Relaxed surfaces of Hf3Os (I-42m)

Miller indices refer to the conventional cell with roughly a = 10.7 Å, c = 5.6 Å. A slab's termination, or an adsorbate's site, needn't be the most stable one. Unless it was free, the lattice is the bulk crystal's, which may come from another functional.

A (110) slab (24 Hf and 8 Os atoms), relaxed in r2SCAN:
32
Lattice="5.5498 0 0 2.7749 7.62 0 0 0 28.9189" pbc="T T F"
Hf 1.663 0 7.626
Hf 5.65 2.811 8.05
Hf 2.875 4.809 8.05
Os 2.779 2.224 8.467
Os 5.554 5.396 8.467
Hf 4.337 0 9.041
Hf 1.311 1.45 10.599
Hf 4.056 3.152 10.627
Hf 6.831 4.468 10.627
Hf 4.086 6.17 10.599
Hf 4.069 0 12.053
Os 2.717 2.203 12.849
Os 5.492 5.417 12.849
Hf 5.479 2.689 13.356
Hf 2.704 4.931 13.356
Hf 1.445 0 13.825
Hf 4.22 0 15.094
Hf 2.704 2.689 15.563
Hf 5.479 4.931 15.563
Os 5.492 2.203 16.07
Os 2.717 5.417 16.07
Hf 1.294 0 16.866
Hf 4.086 1.45 18.32
Hf 1.281 3.152 18.291
Hf 4.056 4.468 18.291
Hf 6.861 6.17 18.32
Hf 1.562 0 19.878
Os 5.554 2.224 20.452
Os 2.779 5.396 20.452
Hf 2.875 2.811 20.869
Hf 5.65 4.809 20.869
Hf 4.438 0 21.293

A (101) slab (36 Hf and 12 Os atoms), relaxed in r2SCAN with the first 19 atoms held:
48
Lattice="8.1095 0 0 0.9495 8.0537 0 0 0 29.1632" pbc="T T F"
Os 7.931 7.051 11.795
Hf 1.436 2.652 12.434
Hf 4.432 3.94 12.505
Hf 4.351 0.888 13.099
Os 6.981 3.181 13.227
Os 3.977 6.561 13.227
Hf 1.457 5.525 13.355
Hf 6.527 5.802 13.949
Hf 7.207 0.573 14.02
Os 3.027 2.691 14.659
Hf 1.829 0.251 14.961
Hf 0.508 3.431 15.395
Hf 5.577 2.849 15.694
Hf 3.482 5.205 15.694
Hf 5.592 7.951 15.993
Hf 8.596 6.267 16.427
Os 6.032 5.363 16.729
Hf 7.646 0.963 17.368
Hf 2.533 2.251 17.439
Hf 3.158 3.975 7.662
Hf 6.147 5.649 7.749
Hf 6.282 2.52 8.186
Os 0.698 4.774 8.361
Hf 3.389 7.253 8.408
Os 4.965 0.076 8.46
Hf 8.396 7.347 9.129
Hf 0.923 2.27 9.285
Os 4.883 4.254 9.578
Hf 3.701 1.828 9.976
Hf 2.382 5.097 10.395
Hf 7.49 4.537 10.761
Hf 5.377 6.849 10.751
Hf 6.535 1.594 11.043
Hf 2.425 7.928 11.364
Hf 3.391 7.26 18.07
Os 5.099 1.426 18.221
Os 2.06 4.89 18.161
Hf 7.649 3.848 18.344
Hf 4.628 4.073 18.877
Hf 6.187 6.854 19.015
Os 1.078 1.058 19.628
Hf 0.918 6.612 19.851
Hf 3.596 1.133 20.37
Hf 6.722 1.752 20.36
Hf 1.708 3.604 20.53
Hf 3.706 6.065 20.937
Hf 6.599 4.775 21.124
Os 4.279 3.596 21.444

A (001) slab (48 Hf and 16 Os atoms), relaxed in r2SCAN:
64
Lattice="10.7762 0 0 0 10.7762 0 0 0 26.1674" pbc="T T F"
Hf 8.777 1.999 7.622
Hf 1.999 8.777 7.622
Hf 1.063 1.063 7.716
Hf 9.713 9.713 7.716
Os 7.601 0.156 8.952
Hf 5.204 1.523 9.038
Os 10.62 3.175 8.952
Hf 1.523 5.204 9.038
Hf 9.253 5.572 9.038
Os 0.156 7.601 8.952
Hf 5.572 9.253 9.038
Os 3.175 10.62 8.952
Hf 2.227 2.227 10.19
Hf 8.549 8.549 10.19
Hf 9.745 1.031 10.35
Hf 1.031 9.745 10.35
Hf 7.621 3.156 10.36
Hf 4.364 4.364 10.395
Hf 6.412 6.412 10.395
Hf 3.156 7.621 10.36
Os 5.397 2.273 11.623
Os 2.273 5.397 11.623
Os 8.503 5.379 11.623
Os 5.379 8.503 11.623
Hf 3.798 0.003 11.703
Hf 0.003 3.798 11.703
Hf 10.773 6.978 11.703
Hf 6.978 10.773 11.703
Hf 1.039 1.039 13.031
Hf 3.133 3.133 12.981
Hf 7.644 7.644 12.981
Hf 9.737 9.737 13.031
Hf 6.427 4.349 13.136
Hf 4.349 6.427 13.136
Hf 8.521 2.255 13.187
Hf 2.255 8.521 13.187
Os 3.115 0.009 14.544
Hf 5.391 1.59 14.465
Os 0.009 3.115 14.544
Hf 1.59 5.391 14.465
Hf 9.186 5.385 14.465
Os 10.768 7.661 14.544
Hf 5.385 9.186 14.465
Os 7.661 10.768 14.544
Hf 9.752 1.024 15.773
Hf 2.232 2.232 15.807
Hf 4.357 4.357 15.818
Hf 6.419 6.419 15.818
Hf 8.544 8.544 15.807
Hf 1.024 9.752 15.773
Hf 7.615 3.161 15.977
Hf 3.161 7.615 15.977
Hf 6.911 0.184 17.13
Hf 10.592 3.865 17.13
Hf 0.184 6.911 17.13
Hf 3.865 10.592 17.13
Os 5.232 2.213 17.216
Os 2.213 5.232 17.216
Os 8.563 5.545 17.216
Os 5.545 8.563 17.216
Hf 3.389 3.389 18.546
Hf 6.451 4.325 18.452
Hf 4.325 6.451 18.452
Hf 7.388 7.388 18.546

A (112) slab (48 Hf and 16 Os atoms), relaxed in r2SCAN with the first 26 atoms held:
64
Lattice="8.1095 0 0 0 15.2399 0 0 0 24.8087" pbc="T T F"
Hf 6.542 0 10.559
Os 3.977 5.409 11
Os 3.977 9.831 11
Hf 0.047 7.62 11.081
Hf 4.432 2.695 11.165
Hf 4.432 12.545 11.165
Hf 1.436 1.453 11.515
Hf 1.457 4.47 11.456
Hf 1.457 10.769 11.456
Hf 1.436 13.787 11.515
Hf 6.527 4.925 11.928
Hf 6.527 10.315 11.928
Os 6.981 2.211 12.094
Hf 2.778 7.62 12.076
Os 6.981 13.029 12.094
Hf 4.351 0 12.715
Hf 5.592 7.62 13.167
Os 3.027 2.211 13.607
Os 3.027 13.029 13.607
Hf 7.207 0 13.689
Hf 3.482 4.925 13.773
Hf 3.482 10.315 13.773
Hf 0.508 3.149 14.064
Hf 0.486 6.167 14.122
Hf 0.486 9.073 14.122
Hf 0.508 12.09 14.064
Hf 6.275 0 7.651
Hf 7.71 7.62 8.065
Os 4.946 2.146 8.6
Os 4.946 13.094 8.6
Hf 5.276 4.776 8.698
Hf 5.276 10.464 8.698
Hf 0.876 0 8.862
Hf 2.441 3.029 8.855
Hf 2.441 12.211 8.855
Hf 2.319 6.144 9.029
Hf 2.319 9.096 9.029
Os 7.849 5.439 9.445
Os 7.849 9.801 9.445
Hf 3.689 0 9.525
Hf 7.459 2.697 9.451
Hf 7.459 12.543 9.451
Hf 5.319 7.62 10.099
Hf 5.548 2.709 14.565
Hf 5.548 12.53 14.565
Hf 1.889 0 14.666
Os 6.03 5.466 14.773
Os 6.03 9.774 14.773
Hf 3.454 7.62 15.368
Hf 4.779 0 15.947
Os 2.034 5.325 16.126
Os 2.034 9.915 16.126
Hf 6.478 7.62 16.231
Hf 2.76 2.605 16.279
Hf 2.76 12.635 16.279
Hf 7.603 1.448 16.394
Hf 7.603 13.792 16.394
Hf 7.631 4.489 16.642
Hf 7.631 10.751 16.642
Hf 4.521 5.072 16.934
Hf 4.521 10.168 16.934
Os 5.234 2.435 17.144
Os 5.234 12.805 17.144
Hf 1.234 7.62 17.233
